Relaxed structures from a DFT study of cyclo[C(CH2CH3)CH2CH2CH2CH2] adsorbed on Al/Ir-terminated IrAl(110)

They can include metastable forms and reference structures, such as a clean host or a free molecule. Learned potentials proposed many of the starting structures, and made any amorphous part.

A slab (Al32C7H13Ir32), relaxed in rev-vdW-DF2 with the first 32 atoms held:
84
Lattice="10.4141 0 0 -3.4714 9.8185 0 0 0 25" pbc="T T F"
Ir 0.868 1.227 6
Al 3.471 1.227 6
Ir 6.075 1.227 6
Al 8.678 1.227 6
Al 0 3.682 6
Ir 2.603 3.682 6
Al 5.207 3.682 6
Ir 7.81 3.682 6
Ir -0.868 6.136 6
Al 1.736 6.136 6
Ir 4.339 6.136 6
Al 6.943 6.136 6
Al -1.736 8.591 6
Ir 0.868 8.591 6
Al 3.471 8.591 6
Ir 6.075 8.591 6
Al 0 0 8.126
Ir 2.603 0 8.126
Al 5.207 0 8.126
Ir 7.81 0 8.126
Ir -0.868 2.455 8.126
Al 1.736 2.455 8.126
Ir 4.339 2.455 8.126
Al 6.943 2.455 8.126
Al -1.736 4.909 8.126
Ir 0.868 4.909 8.126
Al 3.471 4.909 8.126
Ir 6.075 4.909 8.126
Ir -2.603 7.364 8.126
Al 0 7.364 8.126
Ir 2.603 7.364 8.126
Al 5.207 7.364 8.126
Ir 0.868 1.226 10.191
Ir 6.077 1.226 10.199
Ir 2.594 3.689 10.204
Ir 7.807 3.683 10.192
Ir -0.86 6.131 10.205
Ir 4.306 6.159 10.205
Ir 0.899 8.569 10.208
Ir 6.07 8.594 10.2
Al 3.473 1.226 10.268
Al 8.682 1.236 10.267
Al -0.008 3.674 10.278
Al 5.205 3.686 10.272
Al 1.737 6.141 10.311
Al 6.94 6.138 10.271
Al -1.733 8.589 10.271
Al 3.47 8.59 10.323
Ir 7.836 0.047 12.285
Ir 9.539 2.447 12.282
Ir 4.333 2.458 12.278
Ir 0.852 4.896 12.299
Ir 6.07 4.915 12.269
Ir -2.604 7.365 12.28
Ir -0.862 9.816 12.264
Al 0.025 0.01 12.527
Al 5.21 0.017 12.456
Al 1.725 2.426 12.503
Al 6.939 2.481 12.539
Al 3.488 4.91 12.457
Al 8.651 4.893 12.51
Al -0.008 7.376 12.472
Ir 2.606 7.367 12.482
Al 5.217 7.361 12.462
H 1.011 5.049 14.429
H 4.076 9.146 14.62
C 2.674 7.463 14.71
H 1.459 9.281 14.822
H 3.526 5.466 14.942
H 4.838 7.641 15.184
C 3.909 8.239 15.239
H 0.547 7.849 15.29
C 1.548 8.31 15.347
C 2.71 6.067 15.391
C 1.431 5.253 15.455
H 1.605 4.266 15.908
H 0.63 5.759 16.014
H 3.039 6.213 16.439
C 3.564 8.673 16.689
C 2.016 8.592 16.787
H 3.93 9.691 16.88
H 1.571 9.518 17.179
H 4.046 8.02 17.43
H 1.706 7.779 17.461

A slab (Al32C7H13Ir32), relaxed in rev-vdW-DF2 with the first 32 atoms held:
84
Lattice="10.4141 0 0 -3.4714 9.8185 0 0 0 25" pbc="T T F"
Ir 0.868 1.227 6
Al 3.471 1.227 6
Ir 6.075 1.227 6
Al 8.678 1.227 6
Al 0 3.682 6
Ir 2.603 3.682 6
Al 5.207 3.682 6
Ir 7.81 3.682 6
Ir -0.868 6.136 6
Al 1.736 6.136 6
Ir 4.339 6.136 6
Al 6.943 6.136 6
Al -1.736 8.591 6
Ir 0.868 8.591 6
Al 3.471 8.591 6
Ir 6.075 8.591 6
Al 0 0 8.126
Ir 2.603 0 8.126
Al 5.207 0 8.126
Ir 7.81 0 8.126
Ir -0.868 2.455 8.126
Al 1.736 2.455 8.126
Ir 4.339 2.455 8.126
Al 6.943 2.455 8.126
Al -1.736 4.909 8.126
Ir 0.868 4.909 8.126
Al 3.471 4.909 8.126
Ir 6.075 4.909 8.126
Ir -2.603 7.364 8.126
Al 0 7.364 8.126
Ir 2.603 7.364 8.126
Al 5.207 7.364 8.126
Ir 0.858 1.234 10.204
Ir 6.071 1.229 10.192
Ir 2.571 3.704 10.205
Ir 7.818 3.676 10.205
Ir -0.837 6.114 10.208
Ir 4.334 6.139 10.201
Ir 0.87 8.59 10.199
Ir 6.075 8.59 10.191
Al 3.47 1.231 10.273
Al 8.671 1.22 10.278
Al 0.001 3.687 10.311
Al 5.204 3.683 10.271
Al 1.734 6.135 10.323
Al 6.945 6.135 10.271
Al -1.734 8.59 10.268
Al 3.475 8.6 10.267
Ir 2.597 0.003 12.278
Ir 9.53 2.442 12.299
Ir 4.335 2.461 12.269
Ir 6.074 4.91 12.28
Ir -2.597 7.362 12.264
Ir 2.629 7.412 12.284
Ir 4.331 9.81 12.282
Al 5.203 0.027 12.539
Al 6.916 2.438 12.511
Al 1.752 2.455 12.455
Ir 0.869 4.912 12.483
Al 3.481 4.907 12.463
Al 8.669 4.921 12.472
Al 0.002 7.38 12.456
Al 5.232 7.374 12.527
Al 6.932 9.789 12.502
H -0.707 2.586 14.43
H 2.318 6.705 14.623
C 0.935 5.005 14.711
H -0.309 6.805 14.824
H 1.812 3.019 14.939
H 3.094 5.21 15.191
C 2.159 5.798 15.242
H -1.197 5.357 15.289
C -0.205 5.835 15.348
C 0.99 3.609 15.39
C -0.279 2.78 15.455
H -0.091 1.789 15.894
H -1.08 3.27 16.027
H 1.319 3.758 16.437
C 1.804 6.229 16.69
C 0.258 6.12 16.788
H 2.15 7.255 16.878
H -0.204 7.036 17.183
H 2.298 5.588 17.434
H -0.037 5.299 17.459

A slab (Al32C7H13Ir32), relaxed in rev-vdW-DF2 with the first 32 atoms held:
84
Lattice="10.4141 0 0 -3.4714 9.8185 0 0 0 25" pbc="T T F"
Ir 0.868 1.227 6
Al 3.471 1.227 6
Ir 6.075 1.227 6
Al 8.678 1.227 6
Al 0 3.682 6
Ir 2.603 3.682 6
Al 5.207 3.682 6
Ir 7.81 3.682 6
Ir -0.868 6.136 6
Al 1.736 6.136 6
Ir 4.339 6.136 6
Al 6.943 6.136 6
Al -1.736 8.591 6
Ir 0.868 8.591 6
Al 3.471 8.591 6
Ir 6.075 8.591 6
Al 0 0 8.126
Ir 2.603 0 8.126
Al 5.207 0 8.126
Ir 7.81 0 8.126
Ir -0.868 2.455 8.126
Al 1.736 2.455 8.126
Ir 4.339 2.455 8.126
Al 6.943 2.455 8.126
Al -1.736 4.909 8.126
Ir 0.868 4.909 8.126
Al 3.471 4.909 8.126
Ir 6.075 4.909 8.126
Ir -2.603 7.364 8.126
Al 0 7.364 8.126
Ir 2.603 7.364 8.126
Al 5.207 7.364 8.126
Ir 6.086 1.22 10.204
Ir 0.835 1.252 10.212
Ir 2.595 3.688 10.205
Ir 7.842 3.66 10.21
Ir -0.858 6.129 10.205
Ir 4.342 6.134 10.19
Ir 0.866 8.593 10.19
Ir 6.069 8.596 10.204
Al 3.47 1.23 10.271
Al 8.686 1.236 10.324
Al -0.007 3.67 10.32
Al 5.209 3.678 10.271
Al 1.742 6.144 10.267
Al 6.945 6.135 10.271
Al -1.737 8.594 10.27
Al 3.467 8.583 10.265
Ir 2.6 0.007 12.268
Ir 4.341 2.451 12.281
Ir 0.889 4.924 12.294
Ir 6.084 4.898 12.267
Ir -2.601 7.364 12.279
Ir 2.607 7.363 12.271
Ir 4.32 9.789 12.293
Al 0.012 -0.001 12.458
Al 1.747 2.444 12.472
Ir -0.867 2.458 12.522
Al 6.934 2.458 12.462
Al 3.506 4.918 12.5
Al 8.663 4.915 12.46
Al 5.208 7.326 12.495
Al 0.004 7.397 12.494
Al 1.711 9.807 12.513
H 0.874 4.844 14.331
H 4.542 9.816 14.373
C 9.416 2.568 14.803
H 7.175 2.272 14.878
H -1.643 4.666 14.922
H 6.786 9.358 14.858
H 1.036 1.633 15.047
C 8.314 0.436 15.376
C 8.113 1.943 15.363
C -0.88 3.998 15.372
C 0.476 4.672 15.376
C 0.034 1.647 15.506
C 9.824 0.239 15.601
H 0.435 5.67 15.837
H 1.246 4.072 15.883
H 4.204 9.731 16.102
H 8.02 2.277 16.417
H -1.184 3.926 16.438
H 0.174 2.037 16.535
H 6.568 9.593 16.575

A slab (Al32C7H13Ir32), relaxed in rev-vdW-DF2 with the first 32 atoms held:
84
Lattice="10.4141 0 0 -3.4714 9.8185 0 0 0 25" pbc="T T F"
Ir 0.868 1.227 6
Al 3.471 1.227 6
Ir 6.075 1.227 6
Al 8.678 1.227 6
Al 0 3.682 6
Ir 2.603 3.682 6
Al 5.207 3.682 6
Ir 7.81 3.682 6
Ir -0.868 6.136 6
Al 1.736 6.136 6
Ir 4.339 6.136 6
Al 6.943 6.136 6
Al -1.736 8.591 6
Ir 0.868 8.591 6
Al 3.471 8.591 6
Ir 6.075 8.591 6
Al 0 0 8.126
Ir 2.603 0 8.126
Al 5.207 0 8.126
Ir 7.81 0 8.126
Ir -0.868 2.455 8.126
Al 1.736 2.455 8.126
Ir 4.339 2.455 8.126
Al 6.943 2.455 8.126
Al -1.736 4.909 8.126
Ir 0.868 4.909 8.126
Al 3.471 4.909 8.126
Ir 6.075 4.909 8.126
Ir -2.603 7.364 8.126
Al 0 7.364 8.126
Ir 2.603 7.364 8.126
Al 5.207 7.364 8.126
Ir 0.899 1.203 10.206
Ir 6.073 1.229 10.199
Ir 2.607 3.679 10.2
Ir 7.813 3.679 10.192
Ir -0.875 6.142 10.204
Ir 4.337 6.138 10.191
Ir 0.836 8.615 10.207
Ir 6.085 8.585 10.203
Al 3.469 1.222 10.327
Al 8.681 1.225 10.273
Al 0.001 3.679 10.269
Al 5.214 3.689 10.265
Al 1.734 6.141 10.271
Al 6.937 6.127 10.276
Al -1.731 8.595 10.317
Al 3.47 8.593 10.269
Ir -0.861 2.448 12.268
Ir 4.378 2.496 12.281
Ir 0.868 4.909 12.276
Ir 6.069 4.899 12.281
Ir 7.792 7.342 12.297
Ir 2.602 7.375 12.265
Ir 4.343 9.815 12.28
Al -0.003 0.009 12.466
Al 5.221 0.011 12.468
Al 1.729 2.461 12.452
Al 6.969 2.46 12.54
Al 3.473 4.941 12.521
Al 8.669 4.876 12.5
Al 5.185 7.347 12.516
Al 0.014 7.364 12.456
Ir -0.862 9.817 12.497
H -2.385 7.48 14.439
H 3.7 2.038 14.601
C 2.606 0.153 14.761
H 1.95 2.218 14.819
H -0.147 6.916 14.832
H 1.143 8.965 14.928
H -3.098 9.791 14.949
C 2.83 1.631 15.161
C -2.024 7.907 15.423
C 0.164 9.026 15.433
C -2.16 9.424 15.403
C -0.513 7.648 15.582
H 7.768 7.417 16.186
H 0.372 9.414 16.446
H -2.187 9.772 16.455
C 3.041 1.972 16.644
H -0.269 7.19 16.552
H 3.056 3.066 16.758
H 4 1.592 17.023
H 2.239 1.586 17.29

A slab (Al32C7H13Ir32), relaxed in rev-vdW-DF2 with the first 32 atoms held:
84
Lattice="10.4141 0 0 -3.4714 9.8185 0 0 0 25" pbc="T T F"
Ir 0.868 1.227 6
Al 3.471 1.227 6
Ir 6.075 1.227 6
Al 8.678 1.227 6
Al 0 3.682 6
Ir 2.603 3.682 6
Al 5.207 3.682 6
Ir 7.81 3.682 6
Ir -0.868 6.136 6
Al 1.736 6.136 6
Ir 4.339 6.136 6
Al 6.943 6.136 6
Al -1.736 8.591 6
Ir 0.868 8.591 6
Al 3.471 8.591 6
Ir 6.075 8.591 6
Al 0 0 8.126
Ir 2.603 0 8.126
Al 5.207 0 8.126
Ir 7.81 0 8.126
Ir -0.868 2.455 8.126
Al 1.736 2.455 8.126
Ir 4.339 2.455 8.126
Al 6.943 2.455 8.126
Al -1.736 4.909 8.126
Ir 0.868 4.909 8.126
Al 3.471 4.909 8.126
Ir 6.075 4.909 8.126
Ir -2.603 7.364 8.126
Al 0 7.364 8.126
Ir 2.603 7.364 8.126
Al 5.207 7.364 8.126
Ir 0.863 1.23 10.2
Ir 6.074 1.229 10.191
Ir 2.575 3.703 10.206
Ir 7.817 3.679 10.201
Ir -0.834 6.115 10.205
Ir 4.331 6.144 10.204
Ir 0.878 8.583 10.204
Ir 6.078 8.59 10.192
Al 3.47 1.226 10.27
Al 8.672 1.218 10.268
Al 0.004 3.686 10.324
Al 5.206 3.683 10.272
Al 1.733 6.13 10.314
Al 6.946 6.137 10.27
Al -1.734 8.588 10.272
Al 3.478 8.599 10.278
Ir 7.814 0.005 12.284
Ir 9.518 2.41 12.285
Ir 4.33 2.458 12.266
Ir 6.076 4.91 12.279
Ir -2.601 7.361 12.27
Ir 2.617 7.376 12.302
Ir -0.864 9.812 12.279
Al 1.735 2.431 12.447
Al 5.213 0.03 12.502
Al 6.915 2.443 12.523
Ir 0.875 4.898 12.49
Al 3.485 4.905 12.461
Al 8.669 4.921 12.451
Al -0.018 7.359 12.459
Al 5.233 7.38 12.516
Al 6.942 9.791 12.535
H -0.677 3.181 14.447
H 2.345 7.295 14.395
H 2.887 3.69 14.727
C 0.872 4.745 14.746
H -0.081 6.693 15.032
C -0.382 3.939 15.212
H 1.365 1.868 15.307
C 2.055 3.944 15.406
H -1.263 4.59 15.358
C 0.788 6.134 15.428
C 2.016 7.024 15.441
H 2.891 6.555 15.914
H 1.814 7.982 15.943
C 1.447 2.687 16.046
H 2.507 4.559 16.204
C 0.044 3.147 16.451
H 0.536 5.939 16.493
H -0.645 2.32 16.676
H 2.055 2.307 16.88
H 0.094 3.796 17.343
